Relaxed point defects in Ba4SnO6 (R-3c)

Each is one defect in a periodic cell, named by the atoms that it adds and removes. Nearby atoms may have rearranged, and its site needn't be the most stable one. Unless it was free, the lattice is the bulk crystal's, which may come from another functional.

K in place of one Ba atom (Ba23KO36Sn6, charge -1), loosely relaxed in r2SCAN:
66
Lattice="5.1851 8.9808 0 10.3702 0 0 0 0 -12.8423" pbc="T T T"
Sn 0.001 0.001 -12.791
O 9.34 4.589 -11.926
O 12.099 5.792 -11.929
O 9.674 7.579 -11.929
Ba 5.188 2.993 -11.771
Ba 11.784 2.954 -11.738
Ba 7.049 6.275 -11.741
Ba 12.279 8.73 -11.742
O 1.75 0.21 -11.639
O 9.317 1.406 -11.635
O 4.496 7.363 -11.636
Sn 10.373 5.989 -10.698
O 6.22 1.597 -9.798
O 3.458 2.8 -9.795
O 5.878 4.589 -9.797
Ba 3.677 0.007 -9.638
Ba 8.538 3.18 -9.634
Ba 13.715 5.801 -9.628
K 5.19 8.979 -9.635
O 11.067 4.397 -9.474
O 8.648 6.186 -9.47
O 11.403 7.389 -9.475
Sn 5.186 2.994 -8.573
O 9.681 1.615 -7.632
O 14.503 7.574 -7.631
O 6.932 8.771 -7.631
Ba 7.102 0.25 -7.527
Ba 1.854 2.715 -7.527
Ba 6.603 6.011 -7.526
Ba 10.379 5.987 -7.494
O 4.493 1.401 -7.341
O 6.916 3.183 -7.343
O 4.157 4.391 -7.337
Sn 0.002 0 -6.474
O 11.403 4.589 -5.509
O 8.643 5.796 -5.511
O 11.063 7.584 -5.509
Ba 5.186 2.995 -5.358
Ba 8.958 2.989 -5.363
Ba 13.686 6.258 -5.362
Ba 8.47 8.724 -5.355
O 8.641 0.207 -5.193
O 1.043 1.401 -5.194
O 5.874 7.381 -5.196
Sn 10.373 5.988 -4.283
O 4.157 1.595 -3.371
O 6.914 2.798 -3.37
O 4.493 4.586 -3.372
Ba 1.879 3.242 -3.214
Ba 7.056 5.743 -3.214
Ba 5.19 8.98 -3.214
Ba 11.809 8.97 -3.209
O 9.677 4.395 -3.053
O 12.101 6.18 -3.053
O 9.339 7.384 -3.053
Sn 5.186 2.995 -2.141
O 11.061 1.6 -1.231
O 6.227 7.585 -1.231
O 13.826 8.782 -1.231
Ba 3.297 0.256 -1.066
Ba 8.498 2.721 -1.061
Ba 3.765 6.01 -1.068
Ba 10.374 5.99 -1.068
O 5.884 1.403 -0.914
O 3.46 3.19 -0.913
O 6.219 4.397 -0.915

K in place of one Ba atom (Ba23KO36Sn6, charge +1), loosely relaxed in r2SCAN:
66
Lattice="5.1851 8.9808 0 10.3702 0 0 0 0 -12.8423" pbc="T T T"
Ba 11.622 3.179 -12.019
O 9.319 4.595 -11.993
O 12.113 5.904 -11.96
O 9.634 7.558 -11.93
Ba 7.034 6.065 -11.755
Ba 4.797 2.752 -11.665
Ba 12.125 8.766 -11.697
O 9.426 1.371 -11.625
O 4.637 7.49 -11.536
O 2.579 0.985 -11.307
Sn 10.352 6.023 -10.705
O 2.569 1.961 -10.141
O 5.707 4.478 -9.875
Ba 0.481 0.132 -9.699
O 6.258 1.661 -9.744
Ba 8.611 3.201 -9.666
Ba 13.712 5.903 -9.63
O 11.136 4.42 -9.543
O 8.62 6.023 -9.483
O 11.45 7.363 -9.451
K 9.145 8.816 -9.364
Sn 5.418 3.02 -8.442
O 14.606 7.627 -7.764
O 9.767 1.582 -7.727
Ba 7.123 0.193 -7.537
Ba 1.951 2.688 -7.526
Ba 10.368 5.934 -7.515
Ba 6.669 6.049 -7.479
O 6.981 8.756 -7.504
O 4.167 4.368 -7.45
O 4.562 1.527 -7.307
O 7.058 3.291 -7.281
Sn 5.202 8.977 -6.457
O 11.398 4.573 -5.522
O 8.63 5.8 -5.493
O 11.069 7.573 -5.545
Ba 8.989 2.996 -5.367
Ba 13.659 6.251 -5.375
O 8.639 0.189 -5.252
Ba 5.215 3.079 -5.283
Ba 8.528 8.75 -5.339
O 1.006 1.4 -5.178
O 5.834 7.341 -5.185
Sn 10.364 5.992 -4.3
O 4.158 1.617 -3.366
O 6.891 2.829 -3.3
Ba 12.222 3.248 -3.267
O 4.496 4.632 -3.337
Ba 15.523 8.932 -3.267
Ba 6.562 0.008 -3.222
Ba 7.066 5.74 -3.213
O 12.096 6.194 -3.095
O 9.326 7.412 -3.074
O 9.662 4.408 -3.04
Sn 5.136 3.01 -2.09
O 13.684 8.737 -1.256
O 11.013 1.495 -1.225
Ba 3.257 0.265 -1.054
Ba 8.377 2.779 -1.056
Ba 3.716 5.956 -1.076
Ba 10.359 6.076 -1.093
O 6.205 7.619 -1.108
O 3.355 3.229 -0.987
O 5.791 1.409 -0.857
O 6.109 4.335 -0.768
Sn 15.336 8.955 -0.104

K in place of one Ba atom (Ba23KO36Sn6, atomic moments summing to 0.7 μB), loosely relaxed in r2SCAN:
66
Lattice="5.1851 8.9808 0 10.3702 0 0 0 0 -12.8423" pbc="T T T"
Ba 11.621 3.156 -12.026
O 9.334 4.606 -11.981
O 12.141 5.874 -11.953
O 9.684 7.556 -11.927
O 9.419 1.394 -11.657
Ba 7.065 6.117 -11.743
Ba 12.152 8.771 -11.691
Ba 4.799 2.78 -11.617
O 4.621 7.503 -11.563
O 2.379 0.797 -11.42
Sn 10.391 6.017 -10.693
O 2.507 1.816 -10.252
O 5.836 4.61 -9.896
O 6.351 1.632 -9.801
Ba 0.397 0.138 -9.686
Ba 8.558 3.228 -9.649
Ba 13.748 5.874 -9.598
O 11.174 4.412 -9.534
O 8.666 6.045 -9.472
O 11.482 7.355 -9.444
K 9.139 8.815 -9.399
Sn 5.267 3.013 -8.507
O 14.586 7.65 -7.757
O 9.762 1.616 -7.697
Ba 1.975 2.68 -7.551
Ba 7.093 0.245 -7.545
Ba 10.39 5.935 -7.508
Ba 6.649 6.022 -7.496
O 6.961 8.765 -7.518
O 6.971 3.262 -7.347
O 4.17 4.478 -7.274
O 4.585 1.437 -7.171
Sn 0.01 0.002 -6.456
O 11.378 4.557 -5.509
O 8.627 5.781 -5.496
O 11.067 7.552 -5.523
Ba 8.976 3 -5.389
Ba 13.662 6.257 -5.371
Ba 8.526 8.754 -5.354
Ba 5.252 3.088 -5.302
O 8.631 0.209 -5.248
O 1.006 1.406 -5.176
O 5.826 7.347 -5.188
Sn 10.361 5.982 -4.291
O 4.166 1.621 -3.351
O 6.901 2.831 -3.277
Ba 12.235 3.248 -3.269
O 4.502 4.633 -3.311
Ba 15.516 8.936 -3.278
Ba 6.562 0.013 -3.233
Ba 7.064 5.739 -3.218
O 12.093 6.18 -3.079
O 9.326 7.402 -3.067
O 9.656 4.404 -3.032
Sn 5.143 3.016 -2.076
O 11.011 1.514 -1.267
O 13.701 8.748 -1.272
Ba 3.28 0.263 -1.078
Ba 3.729 5.961 -1.055
Ba 10.374 6.071 -1.084
O 6.214 7.635 -1.127
Ba 8.38 2.786 -1.049
O 3.363 3.223 -0.966
O 5.798 1.421 -0.837
O 6.117 4.351 -0.756
Sn 15.359 8.976 -0.113

K in place of one Ba atom (Ba23KO36Sn6, charge +2, atomic moments summing to 0.9 μB), loosely relaxed in r2SCAN:
66
Lattice="5.1851 8.9808 0 10.3702 0 0 0 0 -12.8423" pbc="T T T"
Ba 11.612 3.199 -12.075
O 9.333 4.623 -11.994
O 12.076 5.919 -11.975
O 9.591 7.575 -11.927
Ba 7.012 6.064 -11.757
Ba 4.833 2.772 -11.681
Ba 12.149 8.781 -11.69
O 9.445 1.382 -11.631
O 4.613 7.49 -11.539
O 2.615 0.961 -11.279
Sn 10.361 6.005 -10.693
O 2.589 1.925 -10.165
O 5.722 4.477 -9.873
Ba 0.439 0.115 -9.684
O 6.25 1.653 -9.746
Ba 8.605 3.189 -9.657
Ba 13.723 5.898 -9.619
O 11.17 4.384 -9.544
O 8.643 6.01 -9.485
O 11.436 7.346 -9.466
K 9.152 8.786 -9.29
Sn 5.42 3.02 -8.442
O 14.605 7.625 -7.764
O 9.761 1.579 -7.72
Ba 7.129 0.197 -7.525
Ba 1.951 2.677 -7.478
O 4.161 4.366 -7.46
Ba 10.389 5.895 -7.507
Ba 6.672 6.043 -7.477
O 6.978 8.761 -7.512
O 4.553 1.53 -7.312
O 7.059 3.283 -7.28
Sn 5.201 8.973 -6.452
O 11.078 7.555 -5.561
O 11.395 4.567 -5.496
O 8.641 5.787 -5.498
Ba 8.977 2.986 -5.359
Ba 13.665 6.255 -5.371
Ba 5.207 3.093 -5.288
Ba 8.531 8.755 -5.348
O 8.641 0.178 -5.245
O 1.006 1.396 -5.177
O 5.84 7.34 -5.193
Sn 10.36 6 -4.301
O 4.157 1.628 -3.371
O 6.894 2.844 -3.305
Ba 12.223 3.252 -3.268
O 4.486 4.639 -3.327
Ba 5.163 8.928 -3.269
Ba 6.572 0.023 -3.235
Ba 7.055 5.742 -3.217
O 12.075 6.2 -3.077
O 9.318 7.428 -3.096
O 9.655 4.439 -3.005
Sn 5.138 3.017 -2.095
O 13.686 8.748 -1.262
O 11.032 1.49 -1.217
Ba 3.252 0.288 -1.124
Ba 8.371 2.779 -1.066
Ba 3.704 5.959 -1.08
Ba 10.325 6.129 -1.104
O 6.21 7.618 -1.098
O 3.356 3.222 -0.979
O 5.795 1.411 -0.864
O 6.109 4.337 -0.768
Sn 15.335 8.95 -0.106

One O vacancy (Ba24O35Sn6, charge +2), relaxed in r2SCAN:
65
Lattice="5.1851 8.9808 0 10.3702 0 0 0 0 -12.8423" pbc="T T T"
O 9.343 4.596 -11.954
O 12.048 5.878 -11.938
O 9.528 7.662 -11.878
Ba 5.126 2.933 -11.776
Ba 11.768 3.153 -11.808
Ba 7.031 6.071 -11.794
Ba 12.169 8.739 -11.734
O 9.509 1.365 -11.587
O 4.583 7.446 -11.589
Sn 10.31 6.018 -10.69
O 6.221 1.577 -9.788
O 3.403 2.663 -9.811
O 5.827 4.557 -9.828
Ba 8.502 3.226 -9.608
Ba 13.657 5.745 -9.616
Ba 5.332 8.965 -9.594
O 11.063 4.418 -9.508
O 8.6 6.158 -9.467
O 11.358 7.406 -9.468
Ba 9.07 8.942 -9.417
Sn 5.183 2.986 -8.572
O 9.704 1.562 -7.699
O 14.566 7.615 -7.733
O 6.967 8.781 -7.619
Ba 7.108 0.27 -7.471
Ba 1.889 2.744 -7.478
Ba 10.372 5.946 -7.477
Ba 6.624 5.96 -7.492
O 6.924 3.198 -7.358
O 4.133 4.389 -7.381
O 4.527 1.412 -7.301
Sn 5.212 8.978 -6.427
O 11.406 4.577 -5.492
O 8.646 5.77 -5.498
O 11.08 7.562 -5.525
Ba 5.197 3.036 -5.36
Ba 8.953 2.998 -5.355
Ba 13.671 6.254 -5.366
Ba 8.525 8.731 -5.359
O 8.678 0.182 -5.197
O 1.035 1.399 -5.193
O 5.875 7.375 -5.205
Sn 10.372 5.987 -4.28
O 4.158 1.609 -3.383
O 6.921 2.829 -3.369
O 4.485 4.609 -3.352
Ba 6.626 0.013 -3.262
Ba 5.244 8.969 -3.253
Ba 12.254 3.282 -3.238
Ba 7.069 5.718 -3.247
O 9.312 7.412 -3.08
O 9.679 4.402 -3.015
O 12.087 6.186 -3.043
Sn 5.189 3.002 -2.151
O 13.752 8.777 -1.295
Ba 3.343 0.282 -1.206
O 11.155 1.497 -1.093
Ba 8.47 2.785 -1.11
Ba 3.71 5.945 -1.109
Ba 10.323 6.079 -1.074
O 6.261 7.634 -1.084
O 5.872 1.396 -0.929
O 3.441 3.201 -0.928
O 6.225 4.377 -0.897
Sn 15.367 8.947 -0.103

One O vacancy (Ba24O35Sn6, charge +1, atomic moments summing to 0.5 μB), relaxed in r2SCAN:
65
Lattice="5.1851 8.9808 0 10.3702 0 0 0 0 -12.8423" pbc="T T T"
O 9.337 4.598 -11.952
O 12.062 5.836 -11.943
O 9.579 7.632 -11.902
Ba 5.151 2.929 -11.77
Ba 11.767 3.104 -11.811
Ba 7.031 6.125 -11.796
Ba 12.231 8.728 -11.756
O 9.395 1.401 -11.577
O 4.513 7.389 -11.581
Sn 10.329 6.012 -10.703
O 6.216 1.576 -9.771
O 3.425 2.716 -9.794
O 5.849 4.561 -9.817
Ba 8.496 3.239 -9.617
Ba 13.662 5.732 -9.628
Ba 5.246 8.972 -9.613
O 11.061 4.408 -9.506
O 8.614 6.168 -9.473
O 11.372 7.399 -9.473
Ba 9.039 8.953 -9.482
Sn 5.183 2.989 -8.564
O 9.689 1.579 -7.673
O 14.54 7.6 -7.694
O 6.94 8.786 -7.647
Ba 7.093 0.266 -7.471
Ba 1.882 2.738 -7.486
Ba 6.619 5.973 -7.497
Ba 10.375 5.959 -7.488
O 4.143 4.39 -7.358
O 4.51 1.405 -7.307
O 6.917 3.197 -7.342
Sn 0.016 -0.001 -6.425
O 11.408 4.586 -5.501
O 8.648 5.787 -5.51
O 11.078 7.574 -5.525
Ba 13.68 6.249 -5.361
Ba 8.505 8.727 -5.359
Ba 5.191 3.019 -5.35
Ba 8.953 3 -5.348
O 8.66 0.189 -5.198
O 1.037 1.398 -5.197
O 5.879 7.38 -5.21
Sn 10.375 5.996 -4.286
O 4.157 1.602 -3.372
O 6.92 2.812 -3.364
O 4.494 4.6 -3.351
Ba 6.629 0.007 -3.24
Ba 12.252 3.274 -3.224
Ba 7.068 5.722 -3.232
Ba 5.204 8.973 -3.228
O 9.33 7.415 -3.077
O 9.677 4.414 -3.039
O 12.097 6.199 -3.049
Sn 5.192 2.999 -2.139
Ba 3.321 0.274 -1.179
O 11.102 1.587 -1.216
O 6.25 7.574 -1.208
O 13.832 8.79 -1.222
Ba 8.488 2.748 -1.086
Ba 3.742 5.977 -1.085
Ba 10.337 6.05 -1.08
O 5.874 1.38 -0.931
O 3.453 3.191 -0.915
O 6.224 4.373 -0.888
Sn 15.515 8.97 -0.031

One Ba vacancy (Ba23O36Sn6, charge -2), loosely relaxed in r2SCAN:
65
Lattice="5.1851 8.9808 0 10.3702 0 0 0 0 -12.8423" pbc="T T T"
Sn 0.002 0.001 -12.726
O 9.345 4.585 -11.916
O 12.098 5.802 -11.919
O 9.669 7.578 -11.917
Ba 5.188 2.992 -11.775
O 1.771 0.225 -11.664
O 9.295 1.419 -11.663
Ba 11.778 2.939 -11.694
Ba 7.038 6.294 -11.702
O 4.497 7.339 -11.662
Ba 12.3 8.736 -11.7
Sn 10.372 5.99 -10.683
O 6.222 1.604 -9.808
O 3.462 2.791 -9.809
O 5.869 4.59 -9.81
Ba 3.548 0.007 -9.637
Ba 8.6 3.07 -9.636
Ba 13.778 5.912 -9.63
O 11.054 4.396 -9.459
O 8.65 6.194 -9.456
O 11.41 7.381 -9.459
Sn 5.185 2.995 -8.586
Ba 7.126 0.25 -7.57
O 9.682 1.644 -7.604
Ba 1.843 2.699 -7.572
Ba 6.593 6.035 -7.565
O 14.479 7.562 -7.606
O 6.953 8.76 -7.606
Ba 10.375 5.987 -7.491
O 6.916 3.18 -7.355
O 4.486 1.406 -7.348
O 4.164 4.397 -7.349
Sn 0 0 -6.542
O 11.399 4.588 -5.502
O 8.644 5.797 -5.503
O 11.067 7.581 -5.502
Ba 5.189 2.999 -5.376
Ba 8.953 2.979 -5.366
Ba 13.695 6.261 -5.366
Ba 8.462 8.726 -5.36
O 8.639 0.209 -5.194
O 1.047 1.402 -5.196
O 5.87 7.378 -5.197
Sn 10.371 5.989 -4.277
O 4.152 1.6 -3.382
O 6.911 2.794 -3.38
O 4.497 4.589 -3.381
Ba 0.006 -0.001 -3.213
Ba 1.883 3.247 -3.215
Ba 7.059 5.74 -3.215
Ba 11.805 8.974 -3.208
O 9.684 4.394 -3.044
O 12.098 6.186 -3.047
O 9.336 7.38 -3.045
Sn 5.186 2.995 -2.15
O 11.058 1.606 -1.229
O 6.233 7.584 -1.231
O 13.822 8.776 -1.231
Ba 3.289 0.252 -1.064
Ba 8.502 2.717 -1.058
Ba 3.764 6.018 -1.064
Ba 10.372 5.992 -1.05
O 5.883 1.405 -0.923
O 3.461 3.187 -0.922
O 6.215 4.396 -0.924

One Sn vacancy (Ba24O36Sn5, charge -4), relaxed in r2SCAN:
65
Lattice="5.1851 8.9808 0 10.3702 0 0 0 0 -12.8423" pbc="T T T"
O 9.303 4.625 -11.999
O 12.074 5.745 -12.005
O 9.724 7.584 -12.007
Ba 11.72 2.915 -11.904
Ba 7.046 6.364 -11.908
Ba 12.348 8.689 -11.903
Ba 5.188 3.005 -11.668
O 2.094 0.462 -11.371
O 8.914 1.58 -11.362
O 4.541 6.92 -11.368
Sn 10.368 5.987 -10.795
Ba 5.183 8.975 -10.002
O 6.117 1.565 -9.654
O 3.478 2.897 -9.653
Ba 3.804 0.009 -9.584
Ba 8.466 3.29 -9.579
O 5.954 4.517 -9.645
Ba 3.283 5.682 -9.579
O 11.017 4.378 -9.54
O 8.651 6.236 -9.541
O 11.443 7.356 -9.544
Sn 5.184 2.992 -8.442
O 9.686 1.578 -7.669
O 14.53 7.596 -7.667
O 6.894 8.785 -7.668
Ba 10.368 5.993 -7.587
Ba 7.13 0.243 -7.542
Ba 1.83 2.692 -7.543
Ba 6.597 6.048 -7.542
O 4.434 1.423 -7.204
O 6.922 3.124 -7.203
O 4.202 4.426 -7.201
Sn 0.001 0.001 -6.423
O 11.353 4.555 -5.648
O 8.635 5.86 -5.645
O 11.125 7.557 -5.644
Ba 8.96 2.934 -5.306
Ba 5.188 2.99 -5.261
Ba 13.727 6.29 -5.305
Ba 8.427 8.739 -5.306
O 8.663 0.198 -5.179
O 1.027 1.386 -5.18
O 5.87 7.404 -5.178
Sn 10.372 5.99 -4.405
O 4.114 1.625 -3.305
O 6.906 2.747 -3.307
Ba 12.273 3.299 -3.27
O 4.539 4.604 -3.309
Ba 7.09 5.692 -3.27
Ba 11.753 8.972 -3.265
O 9.6 4.466 -3.204
O 12.079 6.082 -3.194
O 9.441 7.418 -3.195
Ba 0.004 0.007 -2.844
Sn 5.188 2.995 -2.055
O 11.012 2.065 -1.482
O 6.646 7.402 -1.487
O 13.462 8.517 -1.477
Ba 10.366 5.976 -1.18
Ba 3.213 0.291 -0.945
Ba 8.51 2.622 -0.941
Ba 3.832 6.063 -0.945
O 5.836 1.399 -0.842
O 3.482 3.233 -0.844
O 6.249 4.358 -0.849

One Sn vacancy (Ba24O36Sn5, charge -3, atomic moments summing to 0.9 μB), relaxed in r2SCAN:
65
Lattice="5.1851 8.9808 0 10.3702 0 0 0 0 -12.8423" pbc="T T T"
O 9.307 4.619 -11.996
O 12.076 5.751 -12.004
O 9.722 7.589 -11.998
Ba 11.732 2.924 -11.887
Ba 7.046 6.346 -11.872
Ba 12.335 8.693 -11.877
Ba 5.194 2.998 -11.679
O 2.078 0.419 -11.379
O 8.955 1.598 -11.372
O 4.515 6.957 -11.37
Sn 10.371 5.988 -10.787
Ba 15.552 8.979 -9.981
O 6.132 1.567 -9.668
O 3.477 2.887 -9.673
O 5.951 4.526 -9.665
Ba 3.81 0.01 -9.572
Ba 8.464 3.297 -9.562
Ba 3.278 5.678 -9.566
O 11.019 4.379 -9.538
O 8.653 6.229 -9.538
O 11.44 7.357 -9.54
Sn 5.185 2.994 -8.458
O 9.684 1.575 -7.672
O 14.532 7.598 -7.67
O 6.888 8.786 -7.679
Ba 10.369 5.994 -7.573
Ba 7.126 0.247 -7.532
Ba 1.834 2.694 -7.538
Ba 6.596 6.043 -7.534
O 4.438 1.423 -7.22
O 6.921 3.131 -7.218
O 4.2 4.423 -7.216
Sn 0.001 0.001 -6.423
O 11.355 4.559 -5.632
O 8.636 5.852 -5.63
O 11.12 7.558 -5.628
Ba 8.961 2.939 -5.314
Ba 5.188 2.987 -5.275
Ba 13.723 6.289 -5.31
Ba 8.431 8.736 -5.315
O 8.669 0.196 -5.168
O 1.026 1.385 -5.177
O 5.873 7.407 -5.175
Sn 10.371 5.989 -4.39
O 4.117 1.625 -3.308
O 6.904 2.754 -3.31
Ba 1.907 3.303 -3.279
O 4.537 4.602 -3.312
Ba 7.091 5.686 -3.286
Ba 11.749 8.972 -3.275
O 9.603 4.458 -3.184
O 12.08 6.094 -3.175
O 9.426 7.417 -3.18
Ba 0.005 0.004 -2.865
Sn 5.185 2.995 -2.063
O 11.038 2.025 -1.479
O 6.604 7.383 -1.474
O 13.478 8.559 -1.469
Ba 10.361 5.983 -1.17
Ba 3.222 0.29 -0.973
Ba 8.511 2.635 -0.976
Ba 3.824 6.057 -0.965
O 5.836 1.394 -0.851
O 6.248 4.364 -0.853
O 3.48 3.23 -0.845

One interstitial O atom (Ba24O37Sn6, charge -2), loosely relaxed in r2SCAN:
67
Lattice="5.1851 8.9808 0 10.3702 0 0 0 0 -12.8423" pbc="T T T"
Sn 5.374 8.902 -12.819
O 9.61 4.648 -12.008
O 12.285 5.75 -11.936
O 9.894 7.627 -11.945
O 7.393 2.725 -11.755
Ba 5.081 3.003 -11.764
Ba 11.872 2.965 -11.769
Ba 7.163 6.001 -11.81
Ba 7.149 0.053 -11.743
O 1.954 0.065 -11.638
O 9.74 1.322 -11.558
O 4.692 7.293 -11.609
Sn 10.536 6.022 -10.742
O 3.419 2.76 -9.677
Ba 8.531 3.24 -9.708
O 5.832 4.599 -9.7
Ba 9.015 8.948 -9.652
O 6.061 1.477 -9.609
Ba 3.362 5.738 -9.623
O 8.72 6.174 -9.555
Ba 5.356 8.878 -9.63
O 11.176 4.436 -9.478
O 11.501 7.396 -9.45
Sn 5.172 2.968 -8.517
O 9.735 1.528 -7.655
O 14.56 7.556 -7.638
O 6.968 8.724 -7.587
Ba 7.097 0.244 -7.495
Ba 1.894 2.73 -7.48
Ba 6.642 5.939 -7.473
Ba 10.373 5.961 -7.535
O 6.951 3.171 -7.321
O 4.163 4.394 -7.278
O 4.451 1.408 -7.211
Sn 5.208 8.95 -6.406
O 11.074 7.576 -5.556
O 11.415 4.579 -5.546
O 8.663 5.767 -5.529
Ba 8.981 2.987 -5.355
Ba 13.707 6.213 -5.368
Ba 5.253 3.011 -5.347
Ba 8.51 8.736 -5.343
O 8.66 0.195 -5.183
O 1.029 1.38 -5.168
O 5.883 7.355 -5.173
Sn 10.405 5.989 -4.313
O 4.168 1.591 -3.457
O 6.963 2.795 -3.384
O 4.497 4.59 -3.439
Ba 6.641 0.011 -3.237
Ba 1.912 3.222 -3.229
Ba 7.106 5.71 -3.205
Ba 5.186 8.95 -3.184
O 9.748 4.438 -3.065
O 12.169 6.218 -3.129
O 9.394 7.39 -3.086
Sn 5.198 2.989 -2.178
O 11.224 1.497 -1.266
O 6.315 7.513 -1.27
Ba 3.386 0.22 -1.105
Ba 3.827 5.994 -1.053
Ba 10.544 6.067 -1.093
O 13.926 8.777 -1.14
O 5.809 1.335 -1.043
Ba 8.556 2.725 -1.004
O 3.446 3.196 -1.031
O 6.134 4.443 -1.025

One interstitial O atom (Ba24O37Sn6, charge -1, atomic moments summing to 0.9 μB), loosely relaxed in r2SCAN:
67
Lattice="5.1851 8.9808 0 10.3702 0 0 0 0 -12.8423" pbc="T T T"
O 9.519 4.649 -11.971
O 12.224 5.782 -11.947
O 9.801 7.619 -11.932
Ba 5.241 2.896 -11.761
Ba 11.893 2.992 -11.775
Ba 7.165 6.13 -11.792
Ba 12.341 8.775 -11.766
O 7.632 2.346 -11.73
O 1.847 0.144 -11.629
O 9.639 1.407 -11.574
O 4.614 7.363 -11.621
Sn 10.481 6.007 -10.725
O 3.455 2.805 -9.754
O 5.903 4.566 -9.769
O 6.074 1.48 -9.606
Ba 8.558 3.274 -9.604
Ba 3.367 5.713 -9.646
Ba 5.289 8.936 -9.626
Ba 8.996 8.978 -9.636
O 11.154 4.417 -9.48
O 8.706 6.189 -9.508
O 11.488 7.378 -9.464
Sn 5.181 2.982 -8.53
O 9.72 1.562 -7.648
O 14.557 7.574 -7.647
O 6.954 8.755 -7.625
Ba 7.089 0.249 -7.49
Ba 1.902 2.737 -7.485
Ba 6.654 5.962 -7.485
Ba 10.405 5.973 -7.515
O 6.937 3.185 -7.31
O 4.174 4.417 -7.322
O 4.431 1.437 -7.23
Sn 5.214 8.964 -6.417
O 11.436 4.581 -5.53
O 8.674 5.771 -5.529
O 11.093 7.581 -5.543
Ba 8.976 2.991 -5.363
Ba 13.708 6.234 -5.363
Ba 8.517 8.736 -5.351
Ba 5.221 3.038 -5.343
O 8.679 0.188 -5.18
O 1.044 1.387 -5.181
O 5.902 7.356 -5.199
Sn 10.409 5.992 -4.308
O 4.149 1.613 -3.433
O 6.953 2.803 -3.396
O 4.513 4.599 -3.375
Ba 1.924 3.245 -3.222
Ba 7.11 5.713 -3.209
Ba 5.228 8.931 -3.211
Ba 11.837 8.979 -3.239
O 9.737 4.428 -3.072
O 12.156 6.202 -3.099
O 9.384 7.392 -3.085
Sn 5.21 2.982 -2.16
O 11.188 1.528 -1.268
O 6.306 7.521 -1.244
O 13.925 8.785 -1.186
Ba 3.375 0.246 -1.097
Ba 8.588 2.718 -1.139
Ba 3.829 5.968 -1.055
Ba 10.476 6.043 -1.088
O 5.832 1.322 -1.048
O 3.492 3.19 -0.937
O 6.224 4.378 -0.947
Sn 5.325 8.931 -0.013

One interstitial Ba atom (Ba25O36Sn6, charge +2), loosely relaxed in r2SCAN:
67
Lattice="5.1851 8.9808 0 10.3702 0 0 0 0 -12.8423" pbc="T T T"
Sn 15.473 8.916 -12.776
O 9.347 4.523 -11.952
O 12.039 5.812 -11.991
Ba 5.047 2.87 -11.764
Ba 7.117 6.181 -11.821
O 9.641 7.574 -11.819
O 1.712 0.108 -11.626
O 4.47 7.319 -11.556
O 9.356 1.322 -11.462
Ba 11.784 2.704 -11.302
Ba 12.412 8.737 -11.285
Sn 10.346 5.93 -10.742
O 6.203 1.558 -9.756
O 5.828 4.496 -9.821
O 3.43 2.678 -9.703
Ba 8.481 3.232 -9.599
Ba 3.295 5.641 -9.584
Ba 5.288 8.806 -9.558
O 11.078 4.369 -9.463
O 8.62 6.095 -9.489
Ba 8.962 8.878 -9.549
O 11.397 7.309 -9.415
Sn 5.189 2.947 -8.538
O 9.725 1.523 -7.684
O 14.515 7.519 -7.611
O 6.95 8.711 -7.586
Ba 7.083 0.222 -7.489
Ba 1.883 2.686 -7.457
Ba 6.618 5.939 -7.469
Ba 10.333 5.935 -7.475
O 6.951 3.174 -7.354
O 4.542 1.379 -7.252
O 4.149 4.365 -7.333
Sn 5.188 8.935 -6.403
O 11.391 4.569 -5.536
O 8.616 5.793 -5.469
O 11.08 7.509 -5.494
Ba 8.961 3.014 -5.403
Ba 5.275 3.102 -5.383
Ba 13.668 6.235 -5.347
Ba 8.46 8.639 -5.343
O 8.615 0.219 -5.236
O 1.014 1.344 -5.183
O 5.821 7.382 -5.125
Sn 10.342 5.951 -4.214
Ba 2.043 3.149 -3.656
Ba 6.583 0.191 -3.647
O 4.164 1.581 -3.493
O 4.466 4.57 -3.378
O 6.888 2.794 -3.319
Ba 10.235 0.012 -3.174
O 9.621 4.315 -3.133
Ba 7.102 5.707 -3.132
O 12.034 6.056 -2.961
O 9.356 7.356 -2.993
Sn 5.091 2.969 -2.173
O 6.104 7.583 -1.232
Ba 3.02 0.366 -1.147
O 10.909 1.605 -1.133
Ba 10.995 4.3 -1.066
Ba 3.843 5.947 -1.051
O 13.673 8.733 -1.098
O 5.724 1.3 -0.981
Ba 8.195 2.52 -0.962
O 3.302 3.145 -0.997
Ba 11.021 7.597 -1.044
O 6.095 4.295 -0.862
